Relaxed structures from a DFT study of interstitial H near the interface of SiO2 on the polar faces of 4H-SiC

They can include metastable forms and reference structures, such as a clean host or a free molecule. Learned potentials proposed many of the starting structures, and made any amorphous part.

A periodic cell (C91H9O63Si120, charge +1), relaxed in r2SCAN:
283
Lattice="11.0972 0 0 -0.4268 11.089 0 -0.8096 0.6209 25.9901" pbc="T T T"
C 4.061 4.628 0.491
C 4.928 1.635 0.646
C 3.173 7.625 0.605
C 7.96 1.038 0.728
C 1.885 2.382 0.748
C 0.974 5.299 0.726
C 6.151 6.864 0.701
C 8.273 9.039 0.696
C 2.318 10.563 0.745
C 10.853 0.116 0.751
C 10.012 3.054 0.763
C 7.029 3.888 0.76
C 9.173 6.069 0.803
C 0.181 8.293 0.779
C 5.303 9.819 0.775
Si 3.623 2.894 1.235
Si 2.762 5.852 1.163
Si 6.591 2.172 1.343
Si 5.731 5.121 1.294
Si 4.868 8.094 1.334
Si 1.898 8.822 1.33
Si 7.024 10.33 1.282
Si 1.463 0.663 1.376
Si 0.606 3.572 1.381
Si 8.73 4.3 1.379
Si -0.214 6.593 1.42
Si 7.837 7.34 1.357
Si 9.989 9.509 1.375
Si 4.031 11.045 1.362
Si 9.632 1.364 1.489
C 2.748 5.843 3.111
C 6.593 2.151 3.224
C 3.617 2.898 3.155
C 0.615 3.61 3.25
C 8.733 4.358 3.243
C 5.725 5.11 3.184
C 7.875 7.319 3.221
C 4.874 8.073 3.209
C 1.902 8.805 3.215
C 9.998 9.523 3.247
C 7.031 10.313 3.187
C 4.031 11.036 3.235
C 1.467 0.669 3.25
C 9.601 1.39 3.318
C -0.231 6.572 3.264
Si 5.306 3.385 3.84
Si 2.339 4.126 3.817
Si 7.433 5.592 3.85
Si 4.444 6.341 3.821
Si 1.494 7.073 3.841
Si 6.585 8.574 3.836
Si 6.166 0.43 3.861
Si 3.182 1.179 3.856
Si 0.209 1.895 3.917
Si 8.295 2.631 3.885
Si 10.442 4.843 3.884
Si 9.581 7.808 3.884
Si 3.602 9.308 3.863
Si 0.618 10.028 3.876
Si 8.725 10.754 3.896
C 6.166 0.418 5.747
C 5.309 3.381 5.735
C 2.338 4.126 5.724
C 7.438 5.597 5.734
C 4.449 6.343 5.719
C 1.487 7.073 5.733
C 6.586 8.565 5.727
C 3.18 1.174 5.753
C 0.197 1.899 5.786
C 8.293 2.634 5.76
C 10.438 4.851 5.757
C 9.58 7.808 5.759
C 3.602 9.304 5.752
C 0.618 10.03 5.765
C 8.721 10.757 5.77
Si 1.477 0.67 6.402
Si 9.575 1.398 6.386
Si 6.581 2.139 6.377
Si 3.608 2.894 6.385
Si 0.635 3.63 6.379
Si 8.723 4.362 6.371
Si 5.724 5.112 6.359
Si 2.757 5.845 6.379
Si -0.221 6.579 6.369
Si 7.86 7.328 6.362
Si 4.879 8.067 6.37
Si 1.902 8.799 6.387
Si 10.007 9.534 6.398
Si 7.011 10.28 6.395
Si 4.032 11.027 6.39
C 8.725 4.361 8.243
C 5.721 5.115 8.238
C -0.218 6.585 8.241
C 7.857 7.335 8.233
C 1.473 0.673 8.287
C 9.571 1.395 8.253
C 6.576 2.13 8.255
C 3.608 2.889 8.28
C 0.638 3.632 8.253
C 2.753 5.845 8.273
C 4.881 8.066 8.26
C 1.901 8.799 8.273
C 10.005 9.538 8.277
C 7.009 10.282 8.282
C 4.029 11.023 8.282
Si 6.987 3.861 8.839
Si 9.156 6.117 8.829
Si 7.868 0.921 8.917
Si 4.877 1.655 8.94
Si 1.904 2.405 8.925
Si 10.033 3.11 8.852
Si 4.027 4.612 8.918
Si 1.047 5.35 8.912
Si 6.158 6.834 8.89
Si 3.183 7.569 8.917
Si 0.192 8.304 8.903
Si 8.291 9.049 8.905
Si 5.303 9.787 8.923
Si 2.325 10.526 8.916
Si -0.67 11.269 8.909
C 10.043 3.099 10.711
C 6.977 3.852 10.688
C 9.154 6.123 10.676
C 7.87 0.926 10.825
C 1.9 2.413 10.828
C 4.03 4.614 10.823
C 1.044 5.347 10.819
C 6.159 6.833 10.786
C 3.185 7.571 10.821
C 0.185 8.299 10.79
C 8.288 9.048 10.797
C 5.302 9.787 10.825
C 2.319 10.527 10.801
C -0.676 11.278 10.799
C 4.872 1.654 10.866
Si 8.724 4.358 11.11
Si 1.464 0.679 11.413
Si 5.763 5.096 11.396
Si -0.266 6.565 11.404
Si 7.874 7.303 11.396
Si 1.888 8.803 11.423
Si 10.005 9.546 11.402
Si 7.013 10.283 11.445
Si 9.578 1.429 11.457
Si 6.598 2.167 11.455
Si 3.593 2.905 11.503
Si 0.595 3.626 11.46
Si 2.756 5.847 11.459
Si 4.894 8.063 11.468
Si 4.014 11.001 11.481
C 8.729 4.343 12.833
C 1.467 0.681 13.269
C 5.806 5.084 13.277
C -0.295 6.538 13.306
C 7.891 7.275 13.293
C 1.868 8.8 13.296
C 10.006 9.562 13.271
C 7.012 10.283 13.333
C 9.574 1.456 13.433
C 6.61 2.18 13.388
C 0.555 3.63 13.412
C 2.773 5.862 13.365
C 4.909 8.057 13.411
C 4.01 10.983 13.402
C 3.573 2.924 13.464
Si 7.627 5.442 13.809
Si 8.346 2.882 13.891
Si 10.186 4.797 13.861
Si 4.543 6.301 13.931
Si 1.411 7.077 13.904
Si 9.586 7.819 13.859
Si 0.608 10.048 13.89
Si 8.72 10.782 13.938
Si 6.159 0.43 13.967
Si 3.154 1.151 13.965
Si 0.214 1.878 13.996
Si 5.338 3.415 13.969
Si 2.236 4.197 14.047
Si 6.652 8.53 13.973
Si 3.546 9.219 14.036
C 8.71 4.41 15.159
H 1.25 7.152 15.35
O 9.527 7.954 15.492
O 0.66 10.217 15.537
O 6.045 0.432 15.584
O 2.947 1.034 15.598
O 5.498 3.625 15.603
O 4.774 6.164 15.563
O 6.976 8.571 15.607
O 8.724 10.528 15.573
O 0.413 1.666 15.658
O 1.979 4.479 15.666
O 3.314 8.942 15.654
Si 8.475 9.016 16.141
Si 1.518 0.553 16.219
H 8.691 4.451 16.245
Si 5.168 4.913 16.529
Si 6.2 0.751 17.143
H 10.379 1.739 17.107
Si 2.381 5.13 17.103
O 2.422 6.746 17.105
Si 3.06 8.242 17.11
O 7.428 1.785 17.317
O 3.862 4.565 17.42
O 4.864 1.468 17.734
O 6.255 5.282 17.663
O 8.737 8.967 17.712
O 1.628 0.426 17.822
O 4.52 8.175 17.789
O 6.051 10.412 17.874
O 9.995 1.53 17.971
O 2.067 9.106 18.059
O 1.479 4.579 18.334
Si 8.581 2.152 18.387
O 8.699 3.774 18.53
Si 5.553 9.067 18.635
O 8.927 6.485 18.705
Si 8.367 7.992 18.94
Si 1.45 10.329 18.92
Si 4.532 2.22 19.133
O 6.757 8.072 19.055
O 2.964 2.585 19.275
Si 5.853 5.046 19.256
O 5.454 3.492 19.427
Si 8.67 5.081 19.485
Si 1.858 3.689 19.645
O 0.032 10.021 19.627
H 4.805 5.946 19.728
O 8.127 1.451 19.781
O 4.821 9.548 19.983
O 7.198 5.237 20.144
O 0.499 2.999 20.205
O 2.466 10.674 20.157
O 4.95 1.16 20.275
O 9.024 8.586 20.285
Si 4.019 10.768 20.643
O 9.764 4.876 20.657
Si 10.069 9.701 20.797
O 2.421 4.622 20.884
Si 8.642 1.164 21.275
Si -0.551 3.605 21.289
O 9.233 10.988 21.317
O 9.49 2.477 21.736
O 1.072 6.697 21.739
O -0.23 9.04 22.056
O 7.328 0.913 22.224
Si 1.644 5.233 22.165
O 4.451 10.683 22.207
O 0.369 4.243 22.502
Si 0.227 7.661 22.719
Si 5.585 11.487 23.04
O 9.981 6.814 23.178
O 2.524 5.479 23.51
O 5.239 1.504 23.904
O 1.17 7.925 24.017
O 8.844 4.438 24.065
O 4.162 3.689 24.216
O 6.101 10.489 24.208
O 9.799 2.042 24.308
O 5.073 5.997 24.302
O 3.974 8.23 24.251
O 2.402 10.132 24.324
O 8.697 10.406 24.323
O 0.006 11.222 24.323
O 2.618 1.602 24.36
Si 9.677 5.801 24.376
O 6.801 8.132 24.359
Si 3.679 5.151 24.599
Si 2.457 8.579 24.75
Si 4.081 2.195 24.759
H 7.777 7.257 24.774
Si 5.292 7.503 24.843
Si 7.326 9.709 24.848
Si 1.506 11.33 24.894
Si 9.653 11.638 24.883
Si 8.806 3.1 25.036
O 7.467 2.105 25.309
O -0.089 5.69 25.278
O 8.532 6.707 25.278
H 0.998 3.011 25.643
H 6.242 4.481 25.655
H -0.636 8.881 25.673
H 4.46 10.458 25.673

A periodic cell (C91H9O63Si120, charge -1), relaxed in r2SCAN:
283
Lattice="11.0972 0 0 -0.4268 11.089 0 -0.8096 0.6209 25.9901" pbc="T T T"
C 4.059 4.609 0.513
C 3.17 7.622 0.633
C 8.333 9.01 0.583
C 8 1.058 0.686
C 4.944 1.632 0.667
C 0.98 5.311 0.719
C 6.135 6.848 0.71
C 5.331 9.81 0.741
C 10.894 0.163 0.801
C 1.903 2.391 0.78
C 10.02 3.099 0.823
C 7.044 3.896 0.782
C 9.193 6.08 0.821
C 0.202 8.305 0.79
C 2.338 10.563 0.767
Si 3.639 2.891 1.249
Si 2.761 5.849 1.163
Si 7.095 10.299 1.151
Si 6.623 2.172 1.328
Si 5.74 5.127 1.292
Si 7.86 7.346 1.285
Si 4.887 8.084 1.315
Si 1.905 8.823 1.339
Si 9.989 9.519 1.322
Si 1.486 0.673 1.399
Si 0.62 3.595 1.39
Si 8.743 4.342 1.401
Si -0.218 6.603 1.423
Si 4.062 11.032 1.35
Si 9.655 1.39 1.49
C 2.763 5.844 3.125
C 7.059 10.313 3.134
C 6.615 2.153 3.225
C 3.636 2.898 3.176
C 5.737 5.11 3.198
C 7.886 7.329 3.202
C 4.887 8.079 3.208
C 1.917 8.809 3.232
C 10.014 9.53 3.233
C 4.056 11.033 3.235
C 1.494 0.675 3.277
C 9.614 1.402 3.329
C 0.635 3.619 3.271
C 8.743 4.371 3.273
C -0.205 6.581 3.283
Si 6.199 0.423 3.828
Si 5.328 3.387 3.836
Si 2.356 4.129 3.821
Si 7.447 5.612 3.839
Si 4.462 6.347 3.811
Si 1.509 7.077 3.842
Si 6.61 8.581 3.8
Si 3.207 1.178 3.857
Si 0.225 1.902 3.915
Si 8.312 2.642 3.883
Si 10.457 4.855 3.885
Si 9.588 7.816 3.859
Si 3.62 9.309 3.855
Si 0.627 10.03 3.867
Si 8.739 10.754 3.866
C 6.186 0.419 5.737
C 5.326 3.383 5.742
C 2.356 4.13 5.737
C 7.45 5.606 5.74
C 4.463 6.348 5.723
C 1.504 7.077 5.745
C 6.601 8.573 5.718
C 3.2 1.175 5.762
C 0.212 1.903 5.794
C 8.307 2.639 5.768
C 10.453 4.856 5.769
C 9.593 7.813 5.756
C 3.617 9.308 5.755
C 0.63 10.033 5.769
C 8.734 10.76 5.762
Si 7.873 7.336 6.347
Si 1.493 0.672 6.394
Si 9.588 1.399 6.374
Si 6.597 2.139 6.366
Si 3.626 2.896 6.381
Si 0.649 3.635 6.375
Si 8.735 4.369 6.363
Si 5.74 5.117 6.351
Si 2.773 5.85 6.375
Si -0.209 6.587 6.36
Si 4.897 8.073 6.356
Si 1.917 8.803 6.38
Si 10.018 9.537 6.383
Si 7.027 10.281 6.377
Si 4.053 11.029 6.379
C 8.736 4.364 8.246
C 5.733 5.117 8.241
C -0.207 6.59 8.243
C 7.869 7.34 8.232
C 1.487 0.676 8.289
C 9.583 1.397 8.253
C 6.588 2.131 8.256
C 3.621 2.891 8.285
C 0.65 3.635 8.258
C 2.766 5.848 8.278
C 4.895 8.07 8.26
C 1.914 8.803 8.276
C 10.017 9.541 8.275
C 7.022 10.285 8.279
C 4.045 11.026 8.283
Si 10.044 3.112 8.845
Si 6.998 3.863 8.833
Si 9.167 6.121 8.822
Si 7.88 0.922 8.908
Si 4.89 1.657 8.934
Si 1.916 2.407 8.919
Si 4.04 4.615 8.914
Si 1.058 5.354 8.905
Si 6.171 6.838 8.882
Si 3.196 7.573 8.91
Si 0.203 8.308 8.895
Si 8.303 9.052 8.896
Si 5.317 9.789 8.915
Si 2.34 10.529 8.909
Si -0.658 11.271 8.901
C 10.052 3.1 10.71
C 6.986 3.854 10.688
C 9.164 6.125 10.675
C 7.88 0.927 10.824
C 1.91 2.415 10.829
C 4.04 4.615 10.825
C 1.053 5.35 10.819
C 6.169 6.836 10.785
C 3.196 7.574 10.821
C 0.196 8.302 10.79
C 8.298 9.051 10.795
C 5.313 9.789 10.824
C 2.331 10.53 10.801
C -0.666 11.279 10.797
C 4.883 1.656 10.868
Si 8.733 4.36 11.104
Si 1.474 0.68 11.406
Si 5.773 5.099 11.391
Si -0.256 6.568 11.397
Si 7.883 7.305 11.389
Si 1.899 8.805 11.418
Si 10.014 9.548 11.396
Si 7.023 10.284 11.44
Si 9.588 1.43 11.45
Si 6.608 2.169 11.451
Si 3.602 2.907 11.499
Si 0.605 3.628 11.452
Si 2.765 5.85 11.454
Si 4.903 8.066 11.463
Si 4.024 11.003 11.478
C 8.736 4.344 12.83
C 1.475 0.682 13.264
C 5.813 5.086 13.275
C -0.287 6.539 13.303
C 7.899 7.276 13.289
C 1.876 8.802 13.294
C 10.014 9.562 13.268
C 7.02 10.283 13.331
C 9.581 1.455 13.433
C 6.618 2.181 13.389
C 0.562 3.631 13.406
C 2.78 5.864 13.363
C 4.916 8.059 13.41
C 4.017 10.984 13.403
C 3.58 2.926 13.467
Si 7.634 5.443 13.805
Si 8.354 2.884 13.887
Si 10.194 4.798 13.856
Si 4.549 6.303 13.928
Si 1.418 7.079 13.899
Si 9.593 7.82 13.856
Si 0.614 10.05 13.885
Si 8.727 10.78 13.938
Si 6.168 0.43 13.968
Si 3.16 1.151 13.965
Si 0.223 1.879 13.988
Si 5.345 3.418 13.968
Si 2.24 4.2 14.045
Si 6.658 8.531 13.967
Si 3.552 9.22 14.039
C 8.719 4.412 15.156
H 1.256 7.157 15.346
O 9.531 7.951 15.489
O 0.659 10.218 15.531
O 6.06 0.422 15.583
O 2.947 1.027 15.595
O 0.423 1.67 15.649
O 5.505 3.633 15.6
O 4.774 6.168 15.56
O 6.979 8.567 15.602
O 8.729 10.519 15.572
O 1.966 4.486 15.66
O 3.315 8.94 15.657
Si 8.475 9.008 16.143
Si 1.517 0.551 16.221
H 8.699 4.451 16.242
Si 5.162 4.917 16.528
Si 6.191 0.753 17.146
H 10.372 1.777 17.064
Si 2.367 5.129 17.105
O 2.418 6.746 17.101
Si 3.049 8.246 17.119
O 7.426 1.774 17.324
O 3.849 4.561 17.403
O 4.848 1.493 17.688
O 6.241 5.293 17.664
O 8.727 8.948 17.712
O 4.504 8.183 17.806
O 1.192 11.509 17.818
O 9.999 1.545 17.925
O 6.02 10.416 17.887
O 2.041 9.105 18.051
O 1.462 4.577 18.327
Si 8.59 2.151 18.385
O 8.683 3.776 18.502
O 8.905 6.468 18.706
Si 5.535 9.073 18.665
Si 1.426 10.324 18.931
Si 8.357 7.979 18.952
Si 4.506 2.219 19.103
O 6.745 8.077 19.057
O 2.938 2.587 19.245
Si 5.838 5.042 19.259
O 5.427 3.491 19.4
Si 8.658 5.061 19.491
O 0.005 10.022 19.623
Si 1.831 3.683 19.65
H 4.792 5.945 19.727
O 8.174 1.454 19.778
O 4.803 9.546 20.009
O 7.183 5.218 20.14
O 2.45 10.673 20.149
O 4.938 1.145 20.21
O 0.473 2.98 20.188
O 9.03 8.559 20.282
O 9.744 4.828 20.654
Si 3.998 10.779 20.663
Si 10.063 9.678 20.821
O 2.403 4.613 20.875
Si 8.622 1.14 21.302
Si -0.562 3.57 21.312
O 9.202 10.953 21.311
O 9.498 2.433 21.778
O 1.077 6.682 21.755
O -0.203 9.011 22.039
O 7.253 0.939 22.145
Si 1.63 5.214 22.182
O 4.387 10.75 22.217
O 0.376 4.201 22.486
Si 0.2 7.625 22.746
Si 5.614 11.423 23.076
O 9.985 6.763 23.164
O 2.497 5.417 23.526
H 8.678 8.826 23.921
O 5.296 1.419 24.012
O 8.786 4.532 24.104
O 1.109 7.892 24.059
O 6.187 10.339 24.067
O 4.136 3.63 24.209
O 5.029 5.92 24.334
O 6.622 8.049 24.309
O 3.869 8.1 24.254
O 2.349 10.085 24.335
O 2.652 1.551 24.371
O 10.02 2.307 24.445
O 8.475 10.994 24.37
O -0.012 11.272 24.359
Si 9.607 5.905 24.47
Si 3.659 5.096 24.615
Si 7.555 9.524 24.578
Si 4.106 2.15 24.784
Si 5.268 7.454 24.823
Si 2.413 8.534 24.772
Si 10.096 0.75 24.924
Si 1.493 11.308 24.911
Si 8.848 3.224 25.077
O 7.518 2.217 25.302
O -0.075 5.644 25.28
O 8.621 6.793 25.383
H 4.472 10.415 25.636
H 1.01 3.017 25.676
H 6.276 4.521 25.678
H -0.629 8.871 25.684

A periodic cell (C91H9O63Si120, net moment 1 μB), relaxed in r2SCAN:
283
Lattice="11.0972 0 0 -0.4268 11.089 0 -0.8096 0.6209 25.9901" pbc="T T T"
C 4.065 4.625 0.508
C 4.935 1.627 0.639
C 3.184 7.619 0.581
C 7.963 1.028 0.726
C 0.98 5.294 0.714
C 8.277 9.01 0.68
C 2.319 10.559 0.743
C 10.851 0.103 0.75
C 1.888 2.374 0.751
C 10.016 3.043 0.775
C 7.037 3.874 0.768
C 9.193 6.058 0.798
C 0.188 8.28 0.786
C 5.305 9.81 0.765
C 6.155 6.838 0.935
Si 3.628 2.888 1.228
Si 2.764 5.85 1.153
Si 6.601 2.162 1.339
Si 5.74 5.095 1.302
Si 7.876 7.311 1.347
Si 4.868 8.087 1.315
Si 1.903 8.811 1.315
Si 7.035 10.306 1.255
Si 4.036 11.036 1.348
Si 1.459 0.654 1.368
Si 0.609 3.572 1.372
Si 8.74 4.311 1.376
Si -0.217 6.577 1.423
Si 9.985 9.488 1.359
Si 9.635 1.355 1.484
C 2.757 5.838 3.112
C 1.472 0.66 3.249
C 6.599 2.14 3.228
C 3.624 2.888 3.156
C 5.732 5.088 3.209
C 7.892 7.311 3.24
C 4.876 8.069 3.215
C 1.912 8.797 3.211
C 10.005 9.512 3.244
C 7.039 10.3 3.178
C 4.038 11.028 3.23
C 9.606 1.379 3.319
C 0.623 3.602 3.252
C 8.741 4.349 3.251
C -0.213 6.564 3.278
Si 3.188 1.17 3.847
Si 5.313 3.369 3.845
Si 2.346 4.119 3.81
Si 4.455 6.332 3.815
Si 1.504 7.065 3.839
Si 6.597 8.56 3.826
Si 6.176 0.417 3.85
Si 0.214 1.888 3.91
Si 8.303 2.624 3.88
Si 10.45 4.837 3.882
Si 7.444 5.584 3.85
Si 9.594 7.797 3.885
Si 3.607 9.302 3.858
Si 0.624 10.017 3.865
Si 8.731 10.741 3.887
C 6.175 0.408 5.746
C 5.317 3.368 5.744
C 2.348 4.119 5.726
C 7.448 5.587 5.743
C 4.459 6.335 5.723
C 1.5 7.067 5.738
C 6.595 8.557 5.729
C 3.188 1.165 5.752
C 0.206 1.89 5.786
C 8.302 2.624 5.763
C 10.448 4.842 5.762
C 9.593 7.801 5.767
C 3.61 9.298 5.754
C 0.627 10.021 5.763
C 8.729 10.747 5.77
Si 1.486 0.661 6.396
Si 9.584 1.388 6.38
Si 6.591 2.128 6.374
Si 3.616 2.885 6.382
Si 0.645 3.622 6.375
Si 8.733 4.353 6.369
Si 5.735 5.102 6.356
Si 2.768 5.837 6.376
Si -0.209 6.571 6.367
Si 7.871 7.32 6.358
Si 4.889 8.06 6.365
Si 1.912 8.791 6.383
Si 10.017 9.525 6.393
Si 7.02 10.269 6.389
Si 4.042 11.019 6.385
C 8.737 4.352 8.247
C 5.732 5.106 8.242
C -0.207 6.576 8.245
C 7.868 7.327 8.236
C 1.484 0.665 8.288
C 9.582 1.386 8.255
C 6.587 2.121 8.258
C 3.618 2.88 8.283
C 0.649 3.623 8.255
C 2.764 5.837 8.276
C 4.891 8.059 8.262
C 1.912 8.792 8.276
C 10.017 9.531 8.279
C 7.02 10.274 8.283
C 4.04 11.016 8.283
Si 6.998 3.853 8.838
Si 9.168 6.109 8.827
Si 7.88 0.912 8.915
Si 4.888 1.647 8.937
Si 1.914 2.396 8.923
Si 10.044 3.102 8.85
Si 4.039 4.604 8.916
Si 1.058 5.341 8.91
Si 6.169 6.827 8.888
Si 3.193 7.561 8.915
Si 0.203 8.296 8.901
Si 8.302 9.041 8.902
Si 5.314 9.779 8.92
Si 2.337 10.518 8.914
Si -0.659 11.261 8.907
C 10.056 3.092 10.713
C 6.989 3.845 10.69
C 9.166 6.116 10.678
C 7.883 0.919 10.827
C 1.912 2.405 10.831
C 4.042 4.606 10.826
C 1.056 5.339 10.822
C 6.171 6.826 10.787
C 3.197 7.564 10.823
C 0.198 8.292 10.793
C 8.3 9.042 10.799
C 5.314 9.78 10.826
C 2.332 10.52 10.804
C -0.663 11.271 10.801
C 4.885 1.647 10.868
Si 8.737 4.351 11.108
Si 1.477 0.671 11.414
Si 5.776 5.089 11.394
Si -0.253 6.558 11.402
Si 7.886 7.296 11.394
Si 1.901 8.796 11.423
Si 10.018 9.539 11.402
Si 7.025 10.276 11.444
Si 9.592 1.422 11.456
Si 6.61 2.16 11.454
Si 3.605 2.897 11.502
Si 0.608 3.618 11.46
Si 2.769 5.84 11.459
Si 4.906 8.056 11.467
Si 4.026 10.994 11.481
C 8.743 4.336 12.833
C 1.481 0.674 13.272
C 5.819 5.077 13.277
C -0.281 6.531 13.306
C 7.904 7.268 13.293
C 1.882 8.793 13.299
C 10.02 9.556 13.273
C 7.024 10.277 13.335
C 9.589 1.45 13.437
C 6.624 2.173 13.389
C 0.569 3.623 13.417
C 2.787 5.855 13.368
C 4.923 8.052 13.412
C 4.024 10.977 13.405
C 3.587 2.917 13.468
Si 7.64 5.435 13.808
Si 8.36 2.876 13.891
Si 10.199 4.79 13.861
Si 4.558 6.295 13.931
Si 1.424 7.07 13.905
Si 9.6 7.813 13.858
Si 0.622 10.042 13.895
Si 8.733 10.776 13.938
Si 6.173 0.425 13.97
Si 3.168 1.144 13.968
Si 0.23 1.871 14.001
Si 5.352 3.409 13.969
Si 6.665 8.524 13.972
Si 3.56 9.213 14.038
Si 2.251 4.192 14.052
C 8.723 4.404 15.159
H 1.263 7.144 15.352
O 9.541 7.947 15.49
O 0.676 10.211 15.543
O 6.059 0.434 15.588
O 2.964 1.025 15.601
O 5.514 3.619 15.604
O 4.795 6.16 15.563
O 6.99 8.565 15.607
O 8.737 10.522 15.572
O 0.434 1.658 15.664
O 2 4.475 15.672
O 3.329 8.941 15.657
Si 8.489 9.011 16.14
Si 1.538 0.545 16.23
H 8.703 4.445 16.245
Si 5.191 4.91 16.529
Si 6.223 0.748 17.149
H 10.403 1.749 17.102
Si 2.405 5.129 17.109
O 2.446 6.745 17.104
Si 3.081 8.242 17.116
O 7.448 1.787 17.318
O 3.887 4.566 17.422
O 6.284 5.278 17.658
O 8.756 8.964 17.708
O 4.886 1.453 17.754
O 4.546 8.174 17.785
O 1.232 11.507 17.832
O 6.084 10.405 17.869
O 10.015 1.529 17.961
O 2.096 9.104 18.072
O 1.509 4.582 18.341
Si 8.605 2.156 18.387
O 8.728 3.778 18.52
Si 5.581 9.064 18.634
O 8.957 6.486 18.702
Si 8.392 7.99 18.941
Si 1.482 10.326 18.943
O 6.779 8.061 19.046
Si 4.563 2.214 19.153
O 3.001 2.603 19.293
Si 5.892 5.037 19.254
O 5.5 3.481 19.42
Si 8.71 5.081 19.486
O 0.063 10.019 19.643
Si 1.892 3.705 19.666
H 4.839 5.93 19.727
O 8.153 1.459 19.778
O 4.85 9.548 19.978
O 7.235 5.235 20.14
O 0.536 3 20.207
O 2.507 10.668 20.174
O 4.974 1.16 20.301
O 9.039 8.598 20.277
O 9.811 4.876 20.644
Si 4.061 10.761 20.672
Si 10.089 9.702 20.811
O 2.444 4.654 20.892
Si 8.668 1.176 21.279
Si -0.51 3.61 21.3
O 9.256 10.998 21.306
O 9.521 2.486 21.726
O 1.063 6.705 21.756
O -0.234 9.031 22.065
O 7.352 0.94 22.214
Si 1.66 5.255 22.187
H 5.419 7.44 22.229
O 4.536 10.653 22.221
O 0.415 4.227 22.504
Si 0.189 7.642 22.748
Si 5.623 11.533 23.067
O 9.963 6.791 23.185
O 2.547 5.524 23.517
Si 5.309 7.526 23.685
O 5.207 1.581 23.811
O 1.122 7.935 24.042
O 8.828 4.465 24.097
O 3.899 8.222 24.1
O 4.143 3.728 24.245
O 6.68 8.246 24.228
O 9.76 2.032 24.308
O 5.072 6.049 24.34
O 2.385 10.139 24.32
O 8.693 10.378 24.322
O 6.146 10.655 24.306
O -0.005 11.246 24.32
O 2.615 1.609 24.361
Si 9.595 5.88 24.463
Si 3.694 5.203 24.63
Si 4.075 2.221 24.746
Si 2.449 8.573 24.715
Si 7.298 9.654 24.818
Si 1.495 11.338 24.892
Si 9.624 11.622 24.875
Si 8.796 3.121 25.039
O 7.442 2.138 25.317
O -0.087 5.659 25.272
O 8.566 6.782 25.341
H 0.998 3.009 25.645
H 6.253 4.498 25.663
H -0.646 8.85 25.681
H 4.464 10.436 25.663
